Relaxed surfaces of LiTe6Ni15Si6 (P-31m)

Miller indices refer to the conventional cell with roughly a = 6.7 Å, c = 10.9 Å. A slab's termination, or an adsorbate's site, needn't be the most stable one. Unless it was free, the lattice is the bulk crystal's, which may come from another functional.

A (0001) slab (2 Li, 30 Ni, 12 Si and 12 Te atoms), relaxed in RPBE:
56
Lattice="6.7738 0 0 0 11.7326 0 0 0 25.8516" pbc="T T F"
Li 6.756 0 7.638
Te 2.351 0 8.966
Te 5.602 2.063 8.969
Te 2.25 3.942 8.99
Te 5.636 5.866 8.99
Te 2.25 7.791 8.99
Te 5.602 9.669 8.969
Ni 0.01 0 10.292
Ni 3.356 1.987 10.309
Ni 0.026 3.941 10.317
Ni 3.382 5.866 10.323
Ni 0.026 7.791 10.317
Ni 3.356 9.745 10.309
Ni 2.276 0 11.584
Ni 5.646 1.959 11.552
Ni 2.255 3.913 11.609
Ni 5.63 5.866 11.576
Ni 2.255 7.819 11.609
Ni 5.646 9.773 11.552
Si 1.131 1.95 11.733
Si 1.131 9.783 11.733
Si 4.534 0 11.798
Si 4.51 3.911 11.821
Si 1.117 5.866 11.762
Si 4.51 7.822 11.821
Ni 0.008 0 12.907
Ni 3.403 1.955 12.925
Ni 6.758 3.911 12.927
Ni 3.379 5.866 12.945
Ni 6.758 7.821 12.927
Ni 3.403 9.778 12.925
Si 5.65 1.956 14.03
Si 5.65 9.777 14.03
Si 2.27 0 14.089
Si 2.256 3.917 14.118
Si 5.627 5.866 14.054
Si 2.256 7.816 14.118
Ni 1.132 1.953 14.243
Ni 1.132 9.78 14.243
Ni 4.531 0 14.275
Ni 4.515 3.907 14.3
Ni 1.111 5.866 14.268
Ni 4.515 7.826 14.3
Ni 0.005 0 15.528
Ni 3.361 1.925 15.535
Ni 0.031 3.879 15.542
Ni 0.031 7.854 15.542
Ni 3.361 9.808 15.535
Ni 3.377 5.866 15.56
Te 4.524 0 16.862
Te 1.137 1.924 16.862
Te 4.558 3.803 16.883
Te 1.036 5.866 16.885
Te 4.558 7.93 16.883
Te 1.137 9.808 16.862
Li 3.405 5.866 18.213

A (0001) slab with H added as an adsorbate (1 H, 2 Li, 30 Ni, 12 Si and 12 Te atoms), relaxed in RPBE with the first 31 atoms held:
57
Lattice="6.7738 0 0 0 11.7326 0 0 0 25.8516" pbc="T T F"
Li 6.756 0 6.388
Te 2.351 0 7.716
Te 5.602 2.063 7.719
Te 2.25 3.942 7.74
Te 5.636 5.866 7.74
Te 2.25 7.791 7.74
Te 5.602 9.669 7.719
Ni 0.01 0 9.042
Ni 3.356 1.987 9.059
Ni 0.026 3.941 9.067
Ni 3.382 5.866 9.073
Ni 0.026 7.791 9.067
Ni 3.356 9.745 9.059
Ni 2.276 0 10.334
Ni 5.646 1.959 10.302
Ni 5.63 5.866 10.326
Ni 5.646 9.773 10.302
Ni 2.255 3.913 10.359
Ni 2.255 7.819 10.359
Si 4.534 0 10.548
Si 1.131 1.95 10.483
Si 1.117 5.866 10.512
Si 1.131 9.783 10.483
Si 4.51 3.911 10.571
Si 4.51 7.822 10.571
Ni 0.008 0 11.657
Ni 3.403 1.955 11.675
Ni 6.758 3.911 11.677
Ni 3.379 5.866 11.695
Ni 6.758 7.821 11.677
Ni 3.403 9.778 11.675
Si 2.295 0 12.795
Si 5.638 1.969 12.773
Si 5.647 5.866 12.795
Si 5.638 9.764 12.773
Si 2.26 3.909 12.858
Si 2.26 7.823 12.858
Ni 1.12 1.95 12.984
Ni 4.517 3.927 13.04
Ni 1.132 5.866 13.01
Ni 4.517 7.806 13.04
Ni 1.12 9.783 12.984
Ni 4.57 0 13.088
Ni 0.161 0 14.318
Ni 3.366 1.98 14.254
Ni 0.025 3.903 14.28
Ni 3.379 5.866 14.318
Ni 0.025 7.83 14.28
Ni 3.366 9.753 14.254
Te 1.182 2.014 15.618
Te 4.576 3.82 15.635
Te 1.037 5.866 15.637
Te 4.576 7.913 15.635
Te 1.182 9.719 15.618
Te 4.185 0 15.682
H 6.109 0 15.682
Li 3.402 5.866 16.971

A (0001) slab with H added as an adsorbate (1 H, 2 Li, 30 Ni, 12 Si and 12 Te atoms), relaxed in RPBE with the first 31 atoms held:
57
Lattice="6.7738 0 0 0 11.7326 0 0 0 25.8516" pbc="T T F"
Li 6.756 0 6.388
Te 2.351 0 7.716
Te 5.602 2.063 7.719
Te 2.25 3.942 7.74
Te 5.636 5.866 7.74
Te 2.25 7.791 7.74
Te 5.602 9.669 7.719
Ni 0.01 0 9.042
Ni 3.356 1.987 9.059
Ni 0.026 3.941 9.067
Ni 3.382 5.866 9.073
Ni 0.026 7.791 9.067
Ni 3.356 9.745 9.059
Ni 2.276 0 10.334
Ni 5.646 1.959 10.302
Ni 5.63 5.866 10.326
Ni 5.646 9.773 10.302
Ni 2.255 3.913 10.359
Ni 2.255 7.819 10.359
Si 4.534 0 10.548
Si 1.131 1.95 10.483
Si 1.117 5.866 10.512
Si 1.131 9.783 10.483
Si 4.51 3.911 10.571
Si 4.51 7.822 10.571
Ni 0.008 0 11.657
Ni 3.403 1.955 11.675
Ni 6.758 3.911 11.677
Ni 3.379 5.866 11.695
Ni 6.758 7.821 11.677
Ni 3.403 9.778 11.675
Si 2.29 0.005 12.794
Si 5.644 1.954 12.779
Si 2.25 3.91 12.835
Si 5.639 5.856 12.803
Si 5.64 9.751 12.761
Si 2.246 7.842 12.852
Ni 1.124 1.937 13.025
Ni 4.509 3.91 13.041
Ni 1.127 5.877 13.007
Ni 4.509 7.8 13.037
Ni 1.109 9.816 13.017
Ni 4.554 11.712 13.048
Ni 3.411 1.923 14.262
Ni 0.027 3.916 14.275
Ni 3.378 5.853 14.314
Ni 0.016 7.844 14.278
Ni 3.348 9.742 14.261
Ni 0.005 0.009 14.388
Te 1.243 2.097 15.633
Te 4.571 3.809 15.635
Te 1.034 5.885 15.632
Te 4.556 7.901 15.63
Te 1.163 9.725 15.624
Te 4.371 11.683 15.63
H 6.529 0.53 15.798
Li 3.393 5.85 16.969
